Relaxed structures: R-3 Ba2BiSbO6(11-20) on F-43m NbFeSb(110)

1 cell of Ba2BiSbO6(11-20) on 2 of NbFeSb(110), with [1-10-1] along [001]; the film is strained by −1.3% and −2.6% in the plane and +1.8% along its normal. The learned potential PET-MAD placed the film on the substrate, for up to three pairs of terminations. DFT then relaxed up to 6 Å on each side of the interface, with the rest of the substrate held and the rest of the film rigid, and the same atoms of each slab alone.

The interface (12 Ba, 6 Bi, 22 Fe, 22 Nb, 36 O and 28 Sb atoms), relaxed in r2SCAN+rVV10:
126
Lattice="0 5.9102 0 -8.3583 0 0 0 0 53.76" pbc="T T F"
Sb -4.182 3.039 6.534
Sb -0.003 3.039 6.534
Nb -4.181 0.054 6.826
Nb -0.002 0.054 6.826
Fe -6.266 1.48 6.887
Fe -2.087 1.48 6.887
Nb -6.269 2.962 8.728
Nb -2.089 2.962 8.728
Fe -4.179 4.489 8.794
Fe 0 4.489 8.794
Sb -6.269 0.003 8.864
Sb -2.09 0.003 8.864
Nb -4.178 0.015 10.923
Nb 0.001 0.015 10.923
Fe -6.269 1.488 10.932
Fe -2.09 1.488 10.932
Sb -4.18 2.97 10.865
Sb -0.001 2.97 10.865
Sb -6.269 0 12.987
Sb -2.09 0 12.987
Nb -6.269 2.955 12.987
Nb -2.09 2.955 12.987
Fe -4.179 4.433 12.987
Fe 0 4.433 12.987
Nb -4.179 0 15.077
Nb 0 0 15.077
Fe -6.269 1.478 15.077
Fe -2.09 1.478 15.077
Sb -4.179 2.955 15.077
Sb 0 2.955 15.077
Sb -6.269 0 17.166
Sb -2.09 0 17.166
Nb -6.269 2.955 17.166
Nb -2.09 2.955 17.166
Fe -4.179 4.433 17.166
Fe 0 4.433 17.166
Nb -4.179 0 19.256
Nb 0 0 19.256
Fe -6.269 1.478 19.256
Fe -2.09 1.478 19.256
Sb -4.179 2.955 19.256
Sb 0 2.955 19.256
Sb -6.269 0 21.345
Sb -2.09 0 21.345
Nb -6.269 2.955 21.345
Nb -2.09 2.955 21.345
Fe -4.179 4.433 21.345
Fe 0 4.433 21.345
Nb -8.355 0.015 23.437
Nb -4.18 0.001 23.431
Fe -6.269 1.482 23.437
Fe -2.086 1.483 23.431
Sb -8.356 2.969 23.437
Sb -4.177 2.958 23.433
Nb -6.271 2.955 25.531
Nb -2.077 2.95 25.53
Fe -4.18 4.422 25.536
Fe -8.353 4.472 25.539
Sb -6.253 5.906 25.513
Sb -2.1 5.899 25.494
Fe -2.119 1.447 27.546
Nb -4.167 0.097 27.64
Nb -0.017 0.088 27.599
Fe -6.205 1.458 27.578
Sb -4.166 2.933 27.564
Sb -8.344 3.058 27.653
O -1.44 0.254 29.083
O -6.967 0.393 29.118
O -4.285 5.49 29.478
Sb -1.971 4.628 30.436
Bi -6.347 4.659 30.354
Ba -0.058 1.682 30.873
Ba -4.184 1.755 30.884
O -0.062 4.665 31.086
O -2.418 0.067 31.79
O -5.994 0.105 32.138
O -2.247 3.128 32.28
O -6.12 2.923 32.435
O -8.2 1.361 33.471
Sb -6.262 1.434 33.74
Ba -8.313 4.41 33.73
Ba -4.173 4.468 33.745
Bi -2.08 1.514 33.756
O -4.321 1.433 34.026
O -6.432 5.817 35.043
O -6.489 2.687 35.264
O -1.793 3.09 35.321
O -1.843 5.871 35.541
O -3.99 4.369 36.486
Ba -8.334 1.418 36.848
Ba -4.124 1.402 36.824
Bi -6.229 4.366 36.836
Sb -2.05 4.367 36.836
O -0.109 4.37 37.181
O -2.253 2.862 38.13
O -5.972 0.135 38.407
O -2.31 5.642 38.35
O -6.022 2.916 38.628
O -8.17 1.414 39.573
Sb -6.229 1.411 39.923
Bi -2.05 1.41 39.922
Ba -8.304 4.357 39.91
Ba -4.155 4.373 39.935
O -4.288 1.415 40.267
O -6.432 5.817 41.217
O -6.489 2.687 41.437
O -1.793 3.09 41.494
O -1.843 5.871 41.714
O -3.961 4.382 42.707
Ba -3.968 1.394 43.011
Ba -0.052 1.403 43.045
Bi -6.219 4.297 42.986
Sb -2.015 4.376 43.036
O -0.06 4.381 43.303
O -6.109 2.318 44.267
O -2.177 2.964 44.376
O -2.19 5.857 44.428
O -6.132 5.362 45.238
O -8.165 1.089 45.807
Sb -6.201 1.284 45.917
O -4.252 1.137 46.104
Ba -8.328 4.037 46.07
Ba -4.086 4.011 46.179
Bi -2.034 0.961 46.36
O -6.292 2.725 47.147
O -2.001 5.046 47.245

The strained slab of R-3 Ba2BiSbO6(11-20) alone (12 Ba, 6 Bi, 36 O and 6 Sb atoms), relaxed in r2SCAN+rVV10:
60
Lattice="0 5.9102 0 -8.3583 0 0 0 0 32" pbc="T T F"
O -6.221 0.867 7.157
O -1.952 3.21 7.226
Bi -6.196 4.95 8.03
Ba -4.142 1.902 8.23
Ba -8.262 1.882 8.314
O -3.983 4.755 8.344
Sb -2.027 4.625 8.476
O -0.061 4.798 8.578
O -2.081 0.551 9.12
O -6.061 0.067 9.949
O -6.077 2.961 10.015
O -2.107 3.572 10.117
O -8.18 1.536 11.091
Sb -6.223 1.54 11.349
Ba -8.177 4.517 11.332
Bi -2.008 1.625 11.408
Ba -4.263 4.53 11.363
O -4.273 1.543 11.649
O -6.386 0.042 12.664
O -6.443 2.822 12.885
O -1.747 3.224 12.942
O -1.797 0.096 13.162
O -3.944 4.503 14.107
Ba -4.078 1.537 14.445
Ba -8.288 1.552 14.469
Bi -6.183 4.5 14.457
Sb -2.004 4.501 14.457
O -0.063 4.505 14.802
O -2.207 2.997 15.751
O -5.926 0.269 16.028
O -2.264 5.777 15.971
O -5.976 3.051 16.248
O -8.124 1.548 17.194
Sb -6.183 1.546 17.544
Bi -2.004 1.545 17.543
Ba -8.258 4.492 17.531
Ba -4.109 4.508 17.556
O -4.242 1.549 17.888
O -6.386 0.042 18.838
O -6.443 2.822 19.058
O -1.747 3.224 19.115
O -1.797 0.096 19.335
O -3.915 4.516 20.328
Ba -3.922 1.529 20.632
Bi -6.173 4.432 20.607
Ba -0.005 1.538 20.666
Sb -1.969 4.511 20.657
O -0.014 4.516 20.924
O -6.063 2.452 21.888
O -2.144 0.081 22.049
O -2.131 3.099 21.997
O -6.086 5.497 22.859
O -8.119 1.224 23.428
Sb -6.155 1.418 23.538
O -4.206 1.272 23.726
Ba -8.281 4.172 23.691
Ba -4.04 4.146 23.8
Bi -1.987 1.095 23.981
O -6.246 2.86 24.768
O -1.955 5.181 24.865

The interface (12 Ba, 6 Bi, 22 Fe, 22 Nb, 36 O and 28 Sb atoms), relaxed in r2SCAN+rVV10:
126
Lattice="0 5.9102 0 -8.3583 0 0 0 0 53.76" pbc="T T F"
Sb -4.182 3.039 6.567
Sb -0.003 3.039 6.567
Nb -4.181 0.054 6.859
Nb -0.002 0.054 6.859
Fe -6.266 1.48 6.921
Fe -2.087 1.48 6.921
Nb -6.269 2.962 8.762
Nb -2.089 2.962 8.762
Fe -4.179 4.489 8.828
Fe 0 4.489 8.828
Sb -6.269 0.003 8.897
Sb -2.09 0.003 8.897
Sb -4.18 2.97 10.899
Sb -0.001 2.97 10.899
Nb -4.178 0.015 10.957
Nb 0.001 0.015 10.957
Fe -6.269 1.488 10.965
Fe -2.09 1.488 10.965
Sb -6.269 0 13.021
Sb -2.09 0 13.021
Nb -6.269 2.955 13.021
Nb -2.09 2.955 13.021
Fe -4.179 4.433 13.021
Fe 0 4.433 13.021
Nb -4.179 0 15.11
Nb 0 0 15.11
Fe -6.269 1.478 15.11
Fe -2.09 1.478 15.11
Sb -4.179 2.955 15.11
Sb 0 2.955 15.11
Sb -6.269 0 17.2
Sb -2.09 0 17.2
Nb -6.269 2.955 17.2
Nb -2.09 2.955 17.2
Fe -4.179 4.433 17.2
Fe 0 4.433 17.2
Nb -4.179 0 19.289
Nb 0 0 19.289
Fe -6.269 1.478 19.289
Fe -2.09 1.478 19.289
Sb -4.179 2.955 19.289
Sb 0 2.955 19.289
Sb -6.269 0 21.379
Sb -2.09 0 21.379
Nb -6.269 2.955 21.379
Nb -2.09 2.955 21.379
Fe -4.179 4.433 21.379
Fe 0 4.433 21.379
Nb -8.354 0.014 23.47
Nb -4.18 0.001 23.465
Fe -6.268 1.481 23.471
Fe -2.085 1.483 23.464
Sb -8.355 2.969 23.47
Sb -4.176 2.958 23.466
Sb -6.253 5.905 25.549
Sb -2.099 5.901 25.526
Nb -6.27 2.954 25.565
Nb -2.075 2.952 25.563
Fe -4.179 4.422 25.57
Fe -8.352 4.47 25.573
Nb -0.018 0.088 27.638
Fe -6.197 1.453 27.617
Fe -2.11 1.452 27.577
Sb -4.161 2.93 27.594
Nb -4.167 0.092 27.674
Sb -8.337 3.058 27.686
O -1.461 0.221 29.089
O -6.982 0.423 29.163
O -4.304 5.471 29.504
Bi -6.404 4.627 30.363
Sb -2.018 4.617 30.493
Ba -4.232 1.736 30.902
Ba -0.113 1.675 30.899
O -0.102 4.656 31.11
O -2.425 0.114 31.803
O -6.077 0.045 32.277
O -6.158 2.868 32.315
O -2.309 3.205 32.338
O -8.256 1.428 33.504
Sb -6.314 1.49 33.746
Bi -2.132 1.532 33.789
Ba -8.349 4.457 33.751
Ba -4.247 4.484 33.771
O -4.374 1.442 34.044
O -6.483 2.959 35.059
O -6.541 0.179 35.279
O -1.845 5.687 35.336
O -1.894 2.905 35.556
O -4.042 4.408 36.502
Ba -4.176 1.464 36.839
Ba -0.027 1.448 36.863
Bi -6.28 4.411 36.851
Sb -2.101 4.41 36.851
O -0.16 4.407 37.196
O -2.304 0.004 38.145
O -6.024 2.732 38.423
O -2.362 3.134 38.366
O -6.073 5.86 38.643
O -8.221 1.452 39.588
Sb -6.28 1.455 39.938
Bi -2.101 1.456 39.938
Ba -8.355 4.419 39.926
Ba -4.207 4.404 39.95
O -4.339 1.451 40.283
O -6.483 2.959 41.232
O -6.541 0.179 41.453
O -1.845 5.687 41.51
O -1.894 2.905 41.73
O -4.014 4.477 42.714
Ba -4.022 1.449 43.005
Ba -0.091 1.416 43.023
Bi -6.274 4.376 42.998
Sb -2.073 4.4 43.055
O -0.118 4.37 43.315
O -6.175 2.349 44.229
O -2.176 0.081 44.324
O -2.29 3.108 44.505
O -6.213 5.399 45.233
O -8.222 1.143 45.801
Sb -6.26 1.331 45.887
O -4.313 1.149 46.056
Ba -0.038 4.084 46.079
Ba -4.162 4.077 46.218
Bi -2.089 1.045 46.31
O -6.334 2.755 47.137
O -2.062 5.13 47.205

The strained slab of R-3 Ba2BiSbO6(11-20) alone (12 Ba, 6 Bi, 36 O and 6 Sb atoms), relaxed in r2SCAN+rVV10:
60
Lattice="0 5.9102 0 -8.3583 0 0 0 0 30.72" pbc="T T F"
O -6.259 0.865 6.575
O -1.996 3.254 6.617
Bi -6.235 4.947 7.454
Ba -4.159 1.917 7.56
Ba -8.29 1.912 7.687
O -4.016 4.815 7.744
Sb -2.064 4.656 7.883
O -0.101 4.817 7.972
O -2.102 0.59 8.517
O -6.055 2.894 9.261
O -6.159 0.008 9.428
O -2.149 3.618 9.532
O -8.216 1.616 10.457
Sb -6.258 1.594 10.705
Ba -8.233 4.576 10.733
Bi -2.049 1.621 10.77
Ba -4.304 4.549 10.751
O -4.315 1.512 11.026
O -6.428 3.083 12.024
O -6.486 0.303 12.245
O -1.79 5.811 12.302
O -1.839 3.029 12.522
O -3.987 4.532 13.467
Ba -8.331 1.572 13.829
Ba -4.121 1.588 13.805
Bi -6.225 4.535 13.817
Sb -2.046 4.534 13.817
O -0.105 4.53 14.162
O -2.249 0.128 15.111
O -2.307 3.258 15.332
O -5.969 2.855 15.389
O -6.018 0.074 15.609
O -8.166 1.576 16.554
Sb -6.225 1.579 16.904
Bi -2.046 1.58 16.904
Ba -8.3 4.543 16.892
Ba -4.151 4.527 16.916
O -4.284 1.575 17.249
O -6.428 3.083 18.198
O -6.486 0.303 18.418
O -1.79 5.811 18.475
O -1.839 3.029 18.695
O -3.959 4.601 19.68
Ba -0.036 1.54 19.988
Ba -3.967 1.573 19.97
Bi -6.219 4.5 19.964
Sb -2.017 4.524 20.02
O -0.063 4.494 20.28
O -6.12 2.473 21.194
O -2.121 0.205 21.29
O -2.235 3.232 21.47
O -6.157 5.523 22.198
O -8.166 1.267 22.767
Sb -6.204 1.455 22.853
O -4.258 1.273 23.021
Ba -8.341 4.208 23.044
Ba -4.106 4.2 23.184
Bi -2.034 1.169 23.276
O -6.278 2.879 24.103
O -2.007 5.254 24.171
